Relaxed structures from a DFT study of these cases:
- a C dangling bond (backed by three Si) with N in place of the C near the interface of Al2O3 on 4H-SiC(0001)
- a C dangling bond (backed by three Si) near the interface of Al2O3 on 4H-SiC(0001)

They can include metastable forms and reference structures, such as a clean host or a free molecule. Learned potentials proposed many of the starting structures, and made any amorphous part.

A periodic cell (Al50C74H3NO81Si75), relaxed in r2SCAN:
284
Lattice="11.0974 0 0 -0.4268 11.0892 0 0.2194 0.2714 24.2736" pbc="T T T"
C 8.172 0.774 0.121
C 10.303 3.102 0.223
C 7.323 3.747 0.214
C 4.267 4.429 0.173
C 6.513 6.635 0.222
C 0.413 8.165 0.207
C 5.578 9.613 0.176
C 0.043 0.084 0.287
C 5.168 1.508 0.311
C 3.429 7.497 0.274
C 8.678 8.864 0.25
C 2.571 10.458 0.277
C 2.199 2.328 0.371
C 1.258 5.235 0.383
N 9.456 5.941 0.515
Si 6.476 0.251 0.801
Si 8.598 2.505 0.791
Si 5.603 3.266 0.842
Si 4.748 6.172 0.763
Si 6.885 8.384 0.785
Si 0.44 1.843 0.878
Si 7.777 5.445 0.896
Si 1.701 7.002 0.872
Si 3.915 9.193 0.897
Si 0.85 9.875 0.878
Si 8.994 10.651 0.853
Si 3.478 1.06 0.977
Si 2.617 4.048 1.003
Si 9.892 7.617 0.967
Si 10.661 4.76 1.058
C 6.462 0.283 2.722
C 8.593 2.507 2.725
C 5.596 3.257 2.747
C 4.733 6.213 2.702
C 6.902 8.425 2.708
C 3.465 1.046 2.821
C 0.483 1.793 2.773
C 2.611 4.013 2.847
C 7.729 5.456 2.784
C 1.745 6.955 2.777
C 9.873 7.684 2.827
C 3.884 9.191 2.772
C 0.905 9.909 2.77
C 9.016 10.651 2.751
C 10.713 4.728 2.886
Si 1.747 0.545 3.412
Si 9.862 1.288 3.391
Si 6.886 2.015 3.364
Si 3.906 2.777 3.432
Si 8.991 4.22 3.436
Si 6.015 4.983 3.384
Si 3.043 5.747 3.415
Si 8.154 7.188 3.406
Si 5.181 7.935 3.355
Si 2.181 8.679 3.409
Si 10.291 9.42 3.409
Si 7.31 10.148 3.374
Si 4.337 10.898 3.409
Si 0.904 3.499 3.46
Si 0.055 6.465 3.464
C 1.754 0.544 5.302
C 9.865 1.289 5.293
C 6.878 2.019 5.274
C 3.898 2.767 5.315
C 0.908 3.498 5.335
C 9.002 4.233 5.321
C 6.017 4.986 5.285
C 3.042 5.732 5.308
C 0.054 6.461 5.338
C 8.154 7.199 5.299
C 5.173 7.938 5.268
C 2.185 8.677 5.303
C 10.294 9.424 5.299
C 7.305 10.15 5.277
C 4.322 10.896 5.297
Si 6.456 0.294 5.913
Si 3.465 1.037 5.925
Si 0.476 1.772 5.937
Si 8.576 2.51 5.929
Si 5.609 3.26 5.92
Si 2.618 4.002 5.939
Si 10.716 4.731 5.948
Si 7.724 5.475 5.926
Si 4.749 6.22 5.925
Si 1.762 6.955 5.947
Si 9.862 7.699 5.931
Si 6.875 8.431 5.919
Si 3.896 9.169 5.922
Si 0.904 9.907 5.93
Si 9.009 10.652 5.917
C 6.446 0.291 7.8
C 3.464 1.039 7.808
C 0.48 1.771 7.821
C 8.572 2.513 7.818
C 5.611 3.264 7.808
C 2.617 3.998 7.824
C 10.717 4.73 7.829
C 7.735 5.482 7.809
C 4.749 6.219 7.816
C 1.76 6.946 7.83
C 9.864 7.702 7.808
C 6.871 8.431 7.809
C 3.89 9.17 7.818
C 0.908 9.9 7.815
C 9.007 10.654 7.804
Si 8.14 0.784 8.442
Si 5.177 1.535 8.427
Si 2.192 2.271 8.449
Si 10.284 2.997 8.442
Si 4.328 4.492 8.444
Si 9.439 5.982 8.449
Si 8.577 8.928 8.443
Si 10.723 11.128 8.438
Si 7.312 3.773 8.459
Si 1.331 5.22 8.462
Si 6.459 6.705 8.461
Si 3.466 7.446 8.459
Si 0.474 8.173 8.454
Si 5.596 9.658 8.462
Si 2.61 10.408 8.453
C 8.118 0.779 10.338
C 5.176 1.549 10.3
C 10.271 2.984 10.324
C 4.328 4.485 10.34
C 9.456 5.999 10.321
C 6.466 6.7 10.349
C 0.482 8.161 10.349
C 8.572 8.935 10.322
C 10.726 11.114 10.322
C 2.198 2.277 10.36
C 7.321 3.794 10.376
C 1.329 5.203 10.367
C 3.456 7.44 10.358
C 5.585 9.652 10.369
C 2.609 10.42 10.359
Si 0.475 1.759 10.909
Si 8.553 2.5 10.903
Si 5.62 3.264 10.93
Si 10.691 4.726 10.948
Si 8.995 10.654 10.914
Si 6.404 0.292 10.984
Si 3.488 1.062 10.962
Si 2.624 4 10.953
Si 7.787 5.538 11.041
Si 4.763 6.216 10.954
Si 1.751 6.917 10.971
Si 9.857 7.721 10.967
Si 6.873 8.42 11.004
Si 3.877 9.162 10.964
Si 0.906 9.88 10.956
H 0.505 1.712 12.384
H 4.729 6.188 12.446
O 10.587 4.672 12.532
O 9.071 10.738 12.549
O 6.179 0.346 12.615
O 3.63 1.152 12.64
O 8.43 2.443 12.565
O 5.605 3.194 12.602
O 2.771 4.017 12.635
O 1.831 6.871 12.636
O 9.746 7.899 12.621
O 6.91 8.285 12.603
O 3.753 9.254 12.617
O 0.886 9.686 12.601
O 8.009 5.697 12.675
Al 4.249 10.828 13.482
Al 4.005 2.903 13.57
Al 8.116 7.434 13.565
Al 9.35 4.128 13.662
Al 2.005 8.491 13.681
Al 10.167 9.444 13.695
Al 9.564 1.06 13.753
Al 6.903 2.369 13.758
Al 2.55 5.434 13.931
O 10.321 2.637 14.137
O 10.488 11.137 14.407
O 7.96 1.036 14.609
O 5.134 1.951 14.643
O 7.734 3.779 14.596
O 8.697 8.919 14.621
O 2.714 10.155 14.601
O 3.931 4.402 14.733
O 2.876 7.096 14.732
O 0.467 8.761 14.777
O 2.039 1.709 14.873
Al 1.102 11.08 14.869
O 1.261 4.572 14.96
Al 0.703 2.824 15.054
O 9.757 5.25 15.051
O 5.157 10.456 15.132
O 7.614 6.831 15.242
Al 7.934 5.148 15.732
Al 6.681 11.186 15.779
Al 0.132 5.511 15.979
Al 3.826 9.622 16.066
Al 8.143 8.393 16.224
Al 4.734 1.395 16.258
Al 4.437 4.411 16.42
Al 2.84 7.175 16.491
O 10.958 2.405 16.634
O 0.975 6.903 16.636
Al 0.371 8.63 16.604
O 0.59 10.691 16.61
O 6.228 4.395 16.759
O 4.532 8.01 16.824
O 6.395 1.389 16.896
O 2.314 8.895 16.852
O 7.363 10.023 16.9
O 3.474 11.129 17.025
O 4.046 2.793 17.144
O 9.701 8.471 17.152
O 8.88 5.074 17.319
O 3.25 5.546 17.27
Al 0.234 0.956 17.556
O 0.338 4.718 17.634
Al 6.846 2.958 17.691
O 7.289 7.453 17.718
Al 10.032 3.583 17.751
Al 1.921 10.457 17.855
O 8.526 2.631 18.081
Al 5.626 7.785 18.207
O 1.844 1.114 18.37
Al 1.869 5.185 18.411
Al 8.641 6.485 18.365
O 9.656 11.24 18.537
Al 3.269 2.135 18.589
O 0.579 9.078 18.614
Al 7.114 10.324 18.681
O 5.537 9.49 18.888
Al 9.897 9.084 18.978
O 10.622 2.638 19.24
O 2.366 3.575 19.212
Al 9.147 1.473 19.397
O 6.159 3.465 19.356
O 9.82 7.249 19.425
O 2.684 10.015 19.36
O 4.595 1.196 19.476
O 5.356 6.466 19.517
O 7.362 0.823 19.555
O 8.181 9.312 19.605
O 1.689 6.45 19.68
Al 4.301 10.478 19.673
O 8.129 5.516 19.768
Al 1.777 8.426 19.829
Al 6.47 5.121 19.943
Al 0.997 2.859 20.127
Al 5.922 2.05 20.45
O 3.383 8.138 20.599
Al 9.426 6.297 20.934
O 10.205 9.711 20.933
O 1.513 1.376 21.035
Al 4.424 6.896 21.062
O 9.614 1.166 21.198
O 0.663 4.2 21.199
Al 1.507 5.822 21.426
Al 8.518 9.197 21.398
O 4.514 10.331 21.437
Al 11.153 0.267 21.483
O 1.36 9.076 21.524
O 4.423 2.56 21.602
O 3.42 5.473 21.597
O 11.019 6.834 21.736
O 8.275 7.416 21.7
O 7.204 2.345 21.794
O 6.438 5.15 21.783
O 5.723 7.878 21.867
O 9.228 4.718 22.02
Al 3.022 9.332 22.036
O 7.269 10.366 21.965
Al 2.98 1.445 22.119
Al 8.261 0.948 22.379
Al 7.654 3.965 22.519
Al -0.01 8.497 22.531
Al 5.755 9.601 22.483
Al 3.937 4.067 22.612
Al 6.895 6.788 22.565
Al 10.818 4.274 22.745
O 2.749 10.961 23.026
O 0.388 0.363 23.137
O 3.509 8.037 23.122
O 9.374 9.152 23.108
O 2.602 2.821 23.172
O 1.234 5.272 23.225
H 5.361 1.77 23.491

A periodic cell (Al50C74H3NO81Si75, charge +2), relaxed in r2SCAN:
284
Lattice="11.0974 0 0 -0.4268 11.0892 0 0.2194 0.2714 24.2736" pbc="T T T"
C 8.174 0.774 0.118
C 10.298 3.099 0.217
C 7.319 3.747 0.209
C 4.263 4.433 0.172
C 6.504 6.637 0.22
C 0.399 8.158 0.2
C 8.675 8.863 0.247
C 5.572 9.618 0.174
C 0.044 0.084 0.26
C 5.167 1.512 0.307
C 3.414 7.509 0.269
C 2.554 10.471 0.259
C 2.197 2.333 0.356
C 1.248 5.229 0.37
N 9.448 5.936 0.515
Si 6.477 0.249 0.8
Si 8.595 2.504 0.787
Si 5.605 3.268 0.839
Si 4.747 6.17 0.764
Si 6.876 8.38 0.789
Si 0.439 1.849 0.872
Si 7.77 5.441 0.892
Si 1.693 6.996 0.872
Si 3.915 9.195 0.903
Si 0.847 9.851 0.878
Si 8.982 10.641 0.858
Si 3.48 1.063 0.976
Si 2.622 4.048 1
Si 9.883 7.605 0.963
Si 10.652 4.753 1.055
C 6.456 0.287 2.72
C 8.586 2.509 2.722
C 5.589 3.259 2.745
C 4.723 6.217 2.7
C 6.894 8.427 2.709
C 9.013 10.653 2.749
C 3.459 1.047 2.818
C 0.477 1.792 2.768
C 2.603 4.014 2.843
C 7.72 5.457 2.781
C 1.736 6.954 2.776
C 9.865 7.682 2.823
C 3.875 9.195 2.772
C 0.897 9.909 2.762
C 10.705 4.726 2.884
Si 1.742 0.545 3.41
Si 9.857 1.289 3.39
Si 6.882 2.015 3.365
Si 3.903 2.777 3.432
Si 8.984 4.219 3.436
Si 6.011 4.982 3.386
Si 3.038 5.745 3.42
Si 8.148 7.184 3.408
Si 5.176 7.933 3.361
Si 2.175 8.675 3.412
Si 10.284 9.415 3.41
Si 7.303 10.147 3.376
Si 4.334 10.899 3.412
Si 0.897 3.498 3.459
Si 0.045 6.46 3.464
C 1.746 0.545 5.299
C 9.858 1.292 5.29
C 6.869 2.022 5.272
C 3.889 2.768 5.313
C 0.899 3.5 5.334
C 8.993 4.235 5.319
C 6.008 4.988 5.284
C 3.033 5.733 5.31
C 0.045 6.462 5.336
C 8.146 7.2 5.298
C 5.165 7.939 5.268
C 2.176 8.678 5.3
C 10.286 9.425 5.298
C 7.298 10.152 5.274
C 4.315 10.898 5.296
Si 6.447 0.299 5.916
Si 3.454 1.04 5.928
Si 0.466 1.776 5.94
Si 8.566 2.514 5.931
Si 5.599 3.263 5.923
Si 2.606 4.004 5.944
Si 7.714 5.479 5.93
Si 4.737 6.222 5.931
Si 9.852 7.703 5.933
Si 6.865 8.434 5.922
Si 3.885 9.172 5.925
Si 0.894 9.911 5.933
Si 9 10.657 5.919
Si 10.705 4.734 5.95
Si 1.75 6.957 5.95
C 6.441 0.291 7.798
C 3.457 1.039 7.807
C 0.474 1.771 7.821
C 8.565 2.514 7.818
C 5.604 3.265 7.808
C 2.61 3.998 7.826
C 10.71 4.73 7.829
C 7.727 5.482 7.809
C 4.742 6.219 7.817
C 1.752 6.945 7.83
C 9.857 7.702 7.806
C 6.865 8.431 7.807
C 3.882 9.169 7.816
C 0.902 9.899 7.814
C 9.001 10.655 7.802
Si 8.131 0.788 8.449
Si 5.166 1.538 8.434
Si 10.274 3 8.449
Si 8.567 8.933 8.449
Si 10.714 11.132 8.445
Si 2.183 2.274 8.458
Si 7.301 3.775 8.469
Si 4.317 4.494 8.455
Si 1.32 5.222 8.471
Si 9.428 5.987 8.455
Si 6.447 6.708 8.467
Si 3.455 7.448 8.466
Si 0.464 8.176 8.461
Si 5.585 9.661 8.466
Si 2.601 10.411 8.461
C 8.112 0.779 10.338
C 5.17 1.547 10.3
C 10.265 2.982 10.326
C 4.32 4.484 10.345
C 9.447 6.001 10.321
C 6.456 6.702 10.347
C 0.475 8.159 10.349
C 8.565 8.937 10.321
C 10.723 11.114 10.324
C 2.194 2.275 10.361
C 7.312 3.796 10.379
C 1.321 5.201 10.37
C 3.449 7.438 10.359
C 5.578 9.651 10.364
C 2.604 10.418 10.359
Si 0.474 1.756 10.92
Si 8.549 2.499 10.918
Si 5.615 3.26 10.948
Si 8.995 10.652 10.927
Si 6.403 0.286 10.994
Si 3.485 1.056 10.974
Si 2.619 3.996 10.968
Si 10.685 4.721 10.957
Si 4.758 6.212 10.967
Si 1.746 6.913 10.984
Si 9.855 7.717 10.98
Si 6.871 8.418 11.012
Si 3.875 9.156 10.975
Si 0.905 9.874 10.968
Si 7.781 5.537 11.054
H 0.507 1.712 12.393
O 10.565 4.676 12.536
H 4.73 6.189 12.456
O 6.175 0.336 12.615
O 3.625 1.141 12.643
O 8.423 2.446 12.57
O 5.592 3.187 12.611
O 2.761 4.011 12.641
O 1.825 6.868 12.64
O 9.74 7.899 12.624
O 6.901 8.292 12.607
O 3.758 9.251 12.619
O 0.886 9.675 12.605
O 9.067 10.741 12.555
O 7.988 5.715 12.676
Al 4.25 10.82 13.496
Al 3.981 2.885 13.595
Al 8.104 7.439 13.578
Al 9.354 4.114 13.687
Al 1.996 8.481 13.701
Al 10.173 9.435 13.715
Al 9.568 1.05 13.772
Al 6.897 2.371 13.775
Al 2.55 5.428 13.949
O 10.329 2.629 14.137
O 10.505 11.132 14.403
O 7.959 1.034 14.612
O 5.133 1.937 14.646
O 7.734 3.779 14.599
O 8.691 8.924 14.623
O 2.711 10.153 14.603
O 3.927 4.394 14.738
O 2.874 7.093 14.735
O 0.46 8.734 14.781
O 2.06 1.73 14.857
Al 1.118 11.101 14.876
O 1.255 4.575 14.963
Al 0.708 2.829 15.062
O 9.754 5.248 15.059
O 5.158 10.447 15.134
O 7.61 6.833 15.247
Al 7.924 5.148 15.741
Al 6.683 11.179 15.781
Al 0.128 5.514 15.986
Al 3.829 9.618 16.073
Al 8.142 8.393 16.229
Al 4.74 1.392 16.267
Al 4.441 4.411 16.424
Al 2.845 7.172 16.496
O 10.964 2.398 16.634
Al 0.377 8.622 16.609
O 0.6 10.699 16.608
O 0.982 6.896 16.653
O 6.234 4.396 16.755
O 4.534 8.01 16.823
O 6.4 1.384 16.9
O 2.314 8.894 16.855
O 7.364 10.02 16.906
O 3.478 11.126 17.032
O 4.053 2.792 17.145
O 9.704 8.469 17.149
O 8.874 5.065 17.326
O 3.256 5.545 17.271
Al 0.239 0.953 17.563
O 0.335 4.712 17.636
Al 6.855 2.956 17.683
Al 10.032 3.577 17.75
O 7.295 7.453 17.723
Al 1.923 10.457 17.858
O 8.53 2.616 18.076
Al 5.63 7.785 18.199
O 1.847 1.115 18.382
Al 1.867 5.186 18.401
Al 8.643 6.48 18.365
Al 3.272 2.139 18.587
O 0.575 9.081 18.614
O 9.67 11.229 18.553
Al 7.108 10.324 18.683
O 5.536 9.486 18.897
Al 9.891 9.082 18.962
O 10.621 2.631 19.243
O 2.369 3.578 19.214
Al 9.152 1.468 19.395
O 6.167 3.459 19.35
O 9.816 7.252 19.427
O 2.683 10.008 19.364
O 4.592 1.197 19.484
O 5.358 6.459 19.505
O 7.36 0.822 19.567
O 8.183 9.32 19.606
O 1.686 6.45 19.675
Al 4.298 10.48 19.667
O 8.13 5.515 19.774
Al 1.773 8.42 19.82
Al 6.471 5.114 19.931
Al 1.001 2.854 20.118
Al 5.939 2.04 20.434
O 3.373 8.127 20.607
Al 9.42 6.296 20.929
O 1.515 1.373 21.045
Al 4.426 6.884 21.031
O 10.203 9.689 20.962
O 9.621 1.153 21.203
O 0.668 4.193 21.201
Al 1.506 5.819 21.409
Al 8.503 9.194 21.39
O 4.495 10.336 21.442
Al 11.161 0.256 21.463
O 1.356 9.08 21.523
O 4.432 2.563 21.607
O 3.417 5.477 21.599
O 11.016 6.824 21.739
O 8.27 7.416 21.706
O 7.205 2.341 21.798
O 6.426 5.145 21.781
O 5.705 7.872 21.869
O 9.222 4.716 22.023
Al 3.018 9.325 22.018
O 7.258 10.36 21.97
Al 2.998 1.452 22.1
Al 8.257 0.942 22.364
Al 7.649 3.963 22.506
Al -0.03 8.501 22.499
Al 5.742 9.597 22.473
Al 3.948 4.072 22.596
Al 6.884 6.784 22.554
Al 10.811 4.272 22.73
O 2.729 10.964 23.038
O 0.371 0.346 23.138
O 3.499 8.057 23.138
O 9.355 9.152 23.119
O 2.606 2.821 23.172
O 1.227 5.27 23.229
H 5.361 1.776 23.486

A periodic cell (Al50C74H3NO81Si75, charge +1, net moment 1 μB), relaxed in r2SCAN:
284
Lattice="11.0974 0 0 -0.4268 11.0892 0 0.2194 0.2714 24.2736" pbc="T T T"
C 8.176 0.774 0.119
C 10.303 3.101 0.22
C 7.323 3.747 0.211
C 4.267 4.432 0.172
C 6.51 6.636 0.22
C 0.407 8.162 0.203
C 8.678 8.864 0.249
C 5.577 9.616 0.175
C 0.046 0.085 0.271
C 5.17 1.51 0.308
C 3.424 7.503 0.272
C 2.564 10.466 0.267
C 2.201 2.331 0.363
C 1.255 5.233 0.376
N 9.454 5.939 0.514
Si 6.479 0.25 0.801
Si 8.599 2.505 0.789
Si 5.606 3.267 0.84
Si 4.749 6.172 0.763
Si 6.882 8.382 0.787
Si 0.442 1.847 0.875
Si 7.776 5.443 0.894
Si 1.699 6.999 0.872
Si 3.917 9.194 0.9
Si 0.85 9.862 0.878
Si 8.989 10.646 0.856
Si 3.481 1.062 0.976
Si 2.622 4.049 1.001
Si 9.889 7.611 0.965
Si 10.658 4.757 1.056
C 6.461 0.286 2.721
C 8.592 2.508 2.723
C 5.595 3.259 2.746
C 4.73 6.215 2.701
C 6.9 8.427 2.708
C 9.017 10.653 2.75
C 3.464 1.047 2.819
C 0.482 1.793 2.77
C 2.609 4.014 2.845
C 7.727 5.457 2.782
C 1.743 6.955 2.776
C 9.871 7.683 2.825
C 3.881 9.194 2.772
C 0.903 9.91 2.765
C 10.711 4.728 2.884
Si 1.747 0.545 3.411
Si 9.862 1.289 3.391
Si 6.886 2.016 3.364
Si 3.907 2.777 3.432
Si 8.99 4.22 3.436
Si 6.015 4.983 3.385
Si 3.042 5.747 3.417
Si 8.153 7.187 3.407
Si 5.181 7.935 3.359
Si 2.18 8.677 3.411
Si 10.289 9.417 3.41
Si 7.309 10.148 3.376
Si 4.338 10.899 3.411
Si 0.902 3.499 3.459
Si 0.052 6.463 3.464
C 1.752 0.545 5.3
C 9.864 1.291 5.291
C 6.876 2.021 5.273
C 3.896 2.768 5.314
C 0.906 3.5 5.334
C 9 4.235 5.32
C 6.015 4.988 5.284
C 3.039 5.733 5.308
C 0.051 6.462 5.337
C 8.152 7.2 5.298
C 5.171 7.939 5.268
C 2.183 8.678 5.301
C 10.292 9.425 5.298
C 7.304 10.152 5.275
C 4.321 10.898 5.296
Si 6.453 0.297 5.915
Si 3.462 1.04 5.926
Si 0.473 1.775 5.939
Si 8.574 2.513 5.93
Si 5.606 3.262 5.922
Si 2.614 4.003 5.942
Si 10.713 4.733 5.949
Si 7.722 5.478 5.928
Si 4.745 6.222 5.928
Si 1.758 6.957 5.949
Si 9.859 7.702 5.932
Si 6.872 8.433 5.921
Si 3.892 9.171 5.924
Si 0.901 9.91 5.932
Si 9.007 10.655 5.919
C 6.446 0.292 7.798
C 3.463 1.04 7.807
C 0.48 1.771 7.82
C 8.571 2.514 7.817
C 5.61 3.265 7.808
C 2.616 3.998 7.824
C 10.716 4.731 7.829
C 7.733 5.483 7.808
C 4.748 6.22 7.816
C 1.759 6.946 7.83
C 9.863 7.703 7.806
C 6.87 8.432 7.807
C 3.888 9.17 7.817
C 0.907 9.9 7.814
C 9.006 10.655 7.803
Si 8.138 0.786 8.445
Si 5.174 1.538 8.431
Si 10.281 2.999 8.446
Si 4.325 4.493 8.449
Si 8.574 8.931 8.446
Si 10.721 11.13 8.442
Si 2.19 2.273 8.454
Si 7.309 3.775 8.464
Si 1.328 5.221 8.467
Si 9.436 5.985 8.452
Si 6.456 6.707 8.464
Si 3.463 7.447 8.463
Si 0.471 8.175 8.458
Si 5.593 9.66 8.464
Si 2.608 10.41 8.457
C 8.117 0.78 10.338
C 5.175 1.549 10.3
C 10.27 2.984 10.325
C 4.326 4.486 10.342
C 9.454 6 10.32
C 6.463 6.701 10.347
C 0.481 8.161 10.349
C 8.571 8.937 10.321
C 10.727 11.115 10.323
C 2.198 2.277 10.36
C 7.319 3.796 10.377
C 1.327 5.203 10.368
C 3.454 7.44 10.358
C 5.583 9.652 10.366
C 2.609 10.42 10.359
Si 0.476 1.758 10.914
Si 8.553 2.5 10.91
Si 5.62 3.263 10.937
Si 8.997 10.654 10.92
Si 6.405 0.29 10.988
Si 3.489 1.06 10.968
Si 2.623 3.999 10.959
Si 10.69 4.724 10.952
Si 7.785 5.539 11.047
Si 4.763 6.215 10.96
Si 1.751 6.916 10.977
Si 9.857 7.72 10.973
Si 6.874 8.42 11.007
Si 3.878 9.16 10.969
Si 0.907 9.878 10.961
H 0.508 1.713 12.388
O 10.579 4.675 12.534
H 4.731 6.19 12.45
O 6.179 0.341 12.614
O 3.63 1.148 12.642
O 8.429 2.444 12.567
O 5.602 3.192 12.605
O 2.769 4.015 12.637
O 1.83 6.87 12.637
O 9.745 7.9 12.622
O 6.907 8.29 12.604
O 3.757 9.253 12.618
O 0.888 9.681 12.602
O 9.071 10.74 12.551
O 8.001 5.707 12.674
Al 4.251 10.824 13.487
Al 3.998 2.897 13.58
Al 8.112 7.437 13.57
Al 9.355 4.122 13.673
Al 2.002 8.487 13.69
Al 10.171 9.441 13.704
Al 9.568 1.056 13.761
Al 6.903 2.371 13.766
Al 2.552 5.432 13.939
O 10.327 2.634 14.137
O 10.498 11.135 14.405
O 7.962 1.036 14.61
O 5.138 1.948 14.644
O 7.737 3.78 14.597
O 8.696 8.922 14.621
O 2.714 10.154 14.602
O 3.931 4.4 14.734
O 2.876 7.096 14.733
O 0.465 8.748 14.778
O 2.051 1.718 14.867
Al 1.111 11.091 14.872
O 1.26 4.573 14.962
Al 0.708 2.826 15.058
O 9.758 5.25 15.054
O 5.158 10.455 15.133
O 7.614 6.833 15.244
Al 7.932 5.149 15.735
Al 6.684 11.184 15.78
Al 0.132 5.513 15.982
Al 3.828 9.622 16.069
Al 8.145 8.394 16.226
Al 4.739 1.393 16.26
Al 4.441 4.411 16.421
Al 2.844 7.174 16.493
O 10.963 2.402 16.634
O 0.98 6.9 16.644
Al 0.375 8.627 16.605
O 0.596 10.694 16.61
O 6.233 4.396 16.756
O 4.535 8.011 16.823
O 6.4 1.387 16.899
O 2.315 8.895 16.854
O 7.365 10.022 16.903
O 3.477 11.129 17.029
O 4.052 2.792 17.143
O 9.704 8.471 17.15
O 8.879 5.069 17.322
O 3.255 5.546 17.27
Al 0.238 0.954 17.559
O 0.339 4.715 17.635
Al 6.853 2.958 17.686
O 7.294 7.454 17.72
Al 10.034 3.58 17.75
Al 1.923 10.457 17.857
O 8.53 2.624 18.078
Al 5.63 7.786 18.202
O 1.846 1.114 18.377
Al 1.871 5.186 18.405
Al 8.644 6.482 18.364
O 9.664 11.234 18.545
Al 3.273 2.136 18.586
O 0.579 9.08 18.615
Al 7.113 10.324 18.682
O 5.539 9.488 18.893
Al 9.896 9.083 18.969
O 10.623 2.635 19.242
O 2.37 3.576 19.212
Al 9.152 1.471 19.396
O 6.165 3.462 19.353
O 9.819 7.25 19.425
O 2.686 10.011 19.362
O 4.595 1.197 19.48
O 5.36 6.463 19.51
O 7.363 0.823 19.562
O 8.184 9.317 19.606
O 1.69 6.45 19.677
Al 4.301 10.479 19.67
O 8.131 5.516 19.77
Al 1.777 8.423 19.824
Al 6.473 5.117 19.936
Al 1.002 2.856 20.121
Al 5.934 2.045 20.441
O 3.38 8.133 20.604
Al 9.425 6.297 20.93
O 10.206 9.699 20.949
O 1.516 1.374 21.041
Al 4.427 6.89 21.045
O 9.62 1.159 21.2
O 0.668 4.196 21.199
Al 1.509 5.821 21.417
Al 8.512 9.196 21.394
O 4.505 10.335 21.44
Al 11.16 0.261 21.472
O 1.36 9.08 21.523
O 4.431 2.562 21.604
O 3.421 5.476 21.598
O 11.02 6.829 21.737
O 8.274 7.416 21.702
O 7.207 2.343 21.796
O 6.434 5.148 21.782
O 5.716 7.875 21.868
O 9.227 4.717 22.021
Al 3.022 9.329 22.027
O 7.265 10.363 21.968
Al 2.993 1.449 22.108
Al 8.261 0.945 22.371
Al 7.654 3.964 22.512
Al -0.019 8.5 22.513
Al 5.75 9.599 22.478
Al 3.945 4.07 22.604
Al 6.891 6.786 22.559
Al 10.817 4.273 22.736
O 2.739 10.963 23.032
O 0.377 0.354 23.138
O 3.506 8.049 23.131
O 9.365 9.152 23.113
O 2.607 2.821 23.171
O 1.233 5.271 23.226
H 5.364 1.774 23.488
